Relaxed point defects in HfYN2 (R-3m)

Each is one defect in a periodic cell, named by the atoms that it adds and removes. Nearby atoms may have rearranged, and its site needn't be the most stable one. Unless it was free, the lattice is the bulk crystal's, which may come from another functional.

O in place of one N atom (Hf16N31OY16), relaxed in r2SCAN:
64
Lattice="6.5938 -3.8069 -5.4715 0 7.6138 -5.4715 6.5938 3.8069 5.4715" pbc="T T T"
N 6.594 -1.909 -6.707
N 4.957 0.963 -6.702
N 8.231 0.963 -6.702
N 3.312 3.811 -6.702
O 6.594 3.807 -6.712
N 9.875 3.811 -6.702
N 4.949 6.647 -6.702
N 8.238 6.647 -6.702
N 1.644 6.665 -6.707
N 11.544 6.665 -6.707
Hf 3.302 1.907 -5.472
Hf 9.885 1.907 -5.472
Hf 6.594 7.607 -5.472
Hf 6.594 1.823 -5.433
Hf 4.876 4.799 -5.433
Hf 8.312 4.799 -5.433
N 4.954 2.86 -4.259
N 8.233 2.86 -4.259
N 6.594 5.7 -4.259
N 6.594 0.01 -4.235
N 3.305 5.705 -4.235
N 9.882 5.705 -4.235
Y 6.594 -1.879 -2.768
Y 1.67 6.65 -2.768
Y 11.518 6.65 -2.768
Y 3.296 -1.903 -2.735
Y 1.65 0.953 -2.738
Y 4.939 0.951 -2.725
Y 8.249 0.951 -2.725
Y 0 3.806 -2.735
Y 3.293 3.801 -2.725
Y 6.594 3.807 -2.748
Y 9.894 3.801 -2.725
Y 4.948 6.668 -2.725
Y 8.239 6.668 -2.725
N 3.297 1.903 -1.234
N 6.594 1.906 -1.232
N 9.891 1.903 -1.234
N 4.948 4.757 -1.232
N 8.24 4.757 -1.232
N 6.594 7.614 -1.234
Hf 3.293 0.016 -0.003
Hf 9.894 0.016 -0.003
Hf 1.66 2.844 -0.003
Hf 11.527 2.844 -0.003
Hf 4.947 2.856 -0.003
Hf 8.24 2.856 -0.003
Hf 6.594 5.708 -0.003
Hf 4.961 8.561 -0.003
Hf 8.227 8.561 -0.003
N 1.644 0.949 1.242
N 11.544 0.949 1.242
N 4.947 0.956 1.231
N 8.241 0.956 1.231
N 3.302 3.806 1.231
N 6.594 3.807 1.233
N 9.886 3.806 1.231
N 4.949 6.659 1.231
N 8.239 6.659 1.231
N 6.594 9.523 1.242
Y 3.298 1.904 2.737
Y 6.594 1.902 2.733
Y 4.944 4.76 2.733
Hf 6.594 3.807 5.469
